Relaxed crystal structures

Ti2Ta (P6/mmm), relaxed in r2SCAN:
{"group": "P6/mmm", "cell": {"a": 4.731, "c": 2.734}, "sites": [["Ta", "1a", 0, 0, 0], ["Ti", "2d", "1/3", "2/3", 0.5]]}

HfTi2 (P6/mmm), relaxed in r2SCAN:
{"group": "P6/mmm", "cell": {"a": 4.738, "c": 2.954}, "sites": [["Hf", "1a", 0, 0, 0], ["Ti", "2d", "1/3", "2/3", 0.5]]}

CaSi2 (P6/mmm), relaxed in r2SCAN:
{"group": "P6/mmm", "cell": {"a": 4.04, "c": 4.325}, "sites": [["Ca", "1a", 0, 0, 0], ["Si", "2d", "1/3", "2/3", 0.5]]}

HfBe2 (P63/mmc), relaxed in r2SCAN:
{"group": "P6_3/mmc", "cell": {"a": 3.78, "c": 6.328}, "sites": [["Hf", "2b", 0, 0, 0.25], ["Be", "4f", "1/3", "2/3", 0.0175]]}

ZrBe2 (P6/mmm), relaxed in r2SCAN:
{"group": "P6/mmm", "cell": {"a": 3.816, "c": 3.247}, "sites": [["Zr", "1a", 0, 0, 0], ["Be", "2d", "1/3", "2/3", 0.5]]}

ScBe2 (P6/mmm), relaxed in r2SCAN:
{"group": "P6/mmm", "cell": {"a": 3.909, "c": 3.128}, "sites": [["Sc", "1a", 0, 0, 0], ["Be", "2d", "1/3", "2/3", 0.5]]}

TiBe2 (P6/mmm), no spin, relaxed in r2SCAN:
{"group": "P6/mmm", "cell": {"a": 3.706, "c": 2.866}, "sites": [["Ti", "1a", 0, 0, 0], ["Be", "2d", "1/3", "2/3", 0.5]]}
